Relaxed structures: P6/mmm AlB2(0001) on P42/mnm GeO2(101)

6 cells of AlB2(0001) on 2 of GeO2(101), with [1-100] along [10-1]; the film is strained by +1.5% and −1.8% in the plane and +0.3% along its normal. The learned potential PET-MAD placed the film on the substrate, for up to three pairs of terminations. DFT then relaxed up to 6 Å on each side of the interface, with the rest of the substrate held and the rest of the film rigid, and the same atoms of each slab alone.

The interface (24 Al, 48 B, 32 Ge and 64 O atoms), relaxed in r2SCAN+rVV10:
168
Lattice="0 5.2558 0 -8.7991 0 0 0 0 44.8" pbc="T T F"
O -8.069 1.678 6.631
O -3.669 1.678 6.631
O -7.333 4.305 6.632
O -2.934 4.305 6.632
Ge -8.42 0.202 7.503
Ge -4.02 0.202 7.503
Ge -6.985 2.829 7.503
Ge -2.585 2.829 7.503
O -5.823 1.628 8.187
O -1.423 1.628 8.187
O -5.18 4.257 8.192
O -0.781 4.257 8.192
O -7.878 0.387 9.228
O -3.478 0.387 9.228
O -7.521 3.014 9.228
O -3.121 3.014 9.228
Ge -6.556 1.548 9.916
Ge -2.156 1.548 9.916
Ge -4.444 4.176 9.917
Ge -0.044 4.176 9.917
O -5.72 0.058 10.666
O -1.32 0.058 10.666
O -5.28 2.686 10.666
O -0.88 2.686 10.666
O -7.451 1.473 11.586
O -3.052 1.473 11.586
O -7.947 4.1 11.586
O -3.547 4.1 11.586
Ge -4.4 2.609 12.326
Ge 0 2.609 12.326
Ge -6.599 5.237 12.326
Ge -2.2 5.237 12.326
O -5.255 1.106 13.062
O -0.856 1.106 13.062
O -5.744 3.734 13.062
O -1.344 3.734 13.062
O -7.943 2.539 13.998
O -3.544 2.539 13.998
O -7.455 5.167 13.998
O -3.055 5.167 13.998
Ge -4.4 1.036 14.733
Ge 0 1.036 14.733
Ge -6.599 3.664 14.733
Ge -2.2 3.664 14.733
O -5.744 2.161 15.469
O -1.344 2.161 15.469
O -5.255 4.789 15.469
O -0.856 4.789 15.469
O -7.943 0.966 16.405
O -3.544 0.966 16.405
O -7.455 3.594 16.405
O -3.055 3.594 16.405
Ge -6.599 2.091 17.14
Ge -2.2 2.091 17.14
Ge -4.4 4.719 17.14
Ge 0 4.719 17.14
O -5.744 0.588 17.875
O -1.344 0.588 17.875
O -5.255 3.216 17.875
O -0.856 3.216 17.875
O -7.455 2.021 18.812
O -3.055 2.021 18.812
O -7.943 4.649 18.812
O -3.544 4.649 18.812
Ge -6.599 0.518 19.547
Ge -2.2 0.518 19.547
Ge -4.4 3.146 19.547
Ge 0 3.146 19.547
O -5.287 1.664 20.297
O -0.898 1.672 20.297
O -5.701 4.301 20.297
O -1.312 4.293 20.297
O -7.467 0.445 21.2
O -3.08 0.414 21.196
O -3.519 3.042 21.196
O -7.932 3.072 21.2
Ge -4.436 1.564 21.948
Ge -0.057 1.61 21.94
Ge -6.542 4.238 21.94
Ge -2.164 4.192 21.948
O -5.304 0.154 22.843
O -0.913 0.15 22.776
O -5.686 2.778 22.775
O -1.296 2.782 22.843
O -7.91 1.547 23.512
O -3.474 1.483 23.507
O -3.126 4.11 23.506
O -7.489 4.175 23.511
Ge -8.603 0.102 24.362
Ge -6.794 2.73 24.36
Ge -4.104 0.011 24.474
Ge -2.493 2.639 24.472
O -1.371 1.326 25.54
O -5.227 3.955 25.54
O -5.427 1.346 26
O -1.166 3.972 25.999
Al -2.403 0.034 26.486
Al -4.193 2.665 26.486
Al -6.934 2.189 26.85
Al -8.461 4.817 26.849
Al -1.102 2.418 26.964
Al -5.496 5.047 26.964
B -1.103 0.487 28.432
B -8.43 1.38 28.364
B -2.579 1.386 28.388
B -5.497 3.115 28.433
B -6.968 4.008 28.363
B -4.021 4.014 28.389
B -6.961 0.502 28.523
B -4.036 0.498 28.501
B -8.437 3.129 28.524
B -2.564 3.126 28.5
B -5.499 1.375 28.63
B -1.1 4.003 28.629
Al -6.972 2.277 30.112
Al -4.021 2.278 30.07
Al -1.116 2.266 30.121
Al -8.435 4.905 30.112
Al -5.491 4.894 30.121
Al -2.584 4.905 30.07
B -6.972 0.543 31.74
B -4.04 0.543 31.74
B -1.106 0.543 31.74
B -8.439 1.427 31.74
B -5.506 1.427 31.74
B -2.573 1.427 31.74
B -8.439 3.171 31.74
B -5.506 3.171 31.74
B -2.573 3.171 31.74
B -6.972 4.054 31.74
B -4.04 4.054 31.74
B -1.106 4.054 31.74
Al -6.973 2.298 33.378
Al -4.04 2.298 33.378
Al -1.106 2.298 33.378
Al -8.439 4.926 33.378
Al -5.506 4.926 33.378
Al -2.573 4.926 33.378
B -6.965 0.543 34.978
B -4.032 0.543 34.978
B -1.099 0.543 34.978
B -8.432 1.427 34.978
B -5.499 1.427 34.978
B -2.566 1.427 34.978
B -8.432 3.171 34.978
B -5.499 3.171 34.978
B -2.566 3.171 34.978
B -6.966 4.055 34.978
B -4.033 4.055 34.978
B -1.1 4.055 34.978
Al -6.968 2.308 36.721
Al -4.035 2.308 36.721
Al -1.101 2.308 36.721
Al -8.434 4.936 36.721
Al -5.501 4.936 36.721
Al -2.568 4.936 36.721
B -6.967 0.556 38.228
B -4.034 0.556 38.228
B -1.101 0.556 38.228
B -8.434 1.434 38.229
B -5.501 1.434 38.229
B -2.568 1.434 38.229
B -8.434 3.184 38.228
B -5.501 3.184 38.228
B -2.568 3.184 38.228
B -6.968 4.062 38.229
B -4.035 4.062 38.229
B -1.101 4.062 38.229

The strained slab of P6/mmm AlB2(0001) alone (24 Al and 48 B atoms), relaxed in r2SCAN+rVV10:
72
Lattice="0 5.2558 0 -8.7991 0 0 0 0 25.6" pbc="T T F"
Al -6.966 2.249 7.027
Al -4.033 2.249 7.027
Al -1.1 2.249 7.027
Al -8.432 4.877 7.027
Al -5.499 4.877 7.027
Al -2.567 4.877 7.027
B -6.966 0.49 8.816
B -4.032 0.49 8.816
B -1.1 0.49 8.816
B -8.433 1.371 8.816
B -5.499 1.371 8.816
B -2.566 1.371 8.816
B -8.432 3.118 8.816
B -5.499 3.118 8.816
B -2.566 3.118 8.816
B -6.966 3.999 8.816
B -4.033 3.999 8.816
B -1.1 3.999 8.816
Al -6.969 2.243 10.416
Al -4.036 2.243 10.416
Al -1.103 2.243 10.416
Al -8.435 4.871 10.416
Al -5.502 4.871 10.416
Al -2.569 4.871 10.416
B -6.969 0.485 12.058
B -4.036 0.485 12.058
B -1.103 0.485 12.058
B -8.436 1.368 12.058
B -5.503 1.368 12.058
B -2.57 1.368 12.058
B -8.436 3.112 12.058
B -5.503 3.112 12.058
B -2.57 3.112 12.058
B -6.969 3.996 12.058
B -4.036 3.996 12.058
B -1.103 3.996 12.058
Al -6.969 2.239 13.696
Al -4.036 2.239 13.696
Al -1.103 2.239 13.696
Al -8.436 4.867 13.696
Al -5.503 4.867 13.696
Al -2.57 4.867 13.696
B -6.962 0.485 15.296
B -4.029 0.485 15.296
B -1.096 0.485 15.296
B -8.429 1.369 15.296
B -5.496 1.369 15.296
B -2.563 1.369 15.296
B -8.428 3.112 15.296
B -5.495 3.112 15.296
B -2.562 3.112 15.296
B -6.962 3.997 15.296
B -4.029 3.997 15.296
B -1.096 3.997 15.296
Al -6.964 2.249 17.04
Al -4.031 2.249 17.04
Al -1.098 2.249 17.04
Al -8.431 4.877 17.04
Al -5.498 4.877 17.04
Al -2.564 4.877 17.04
B -6.964 0.497 18.547
B -4.031 0.497 18.547
B -1.098 0.497 18.547
B -8.431 1.376 18.547
B -5.498 1.376 18.547
B -2.565 1.376 18.547
B -8.43 3.125 18.547
B -5.497 3.125 18.547
B -2.564 3.125 18.547
B -6.964 4.003 18.547
B -4.031 4.003 18.547
B -1.098 4.003 18.547
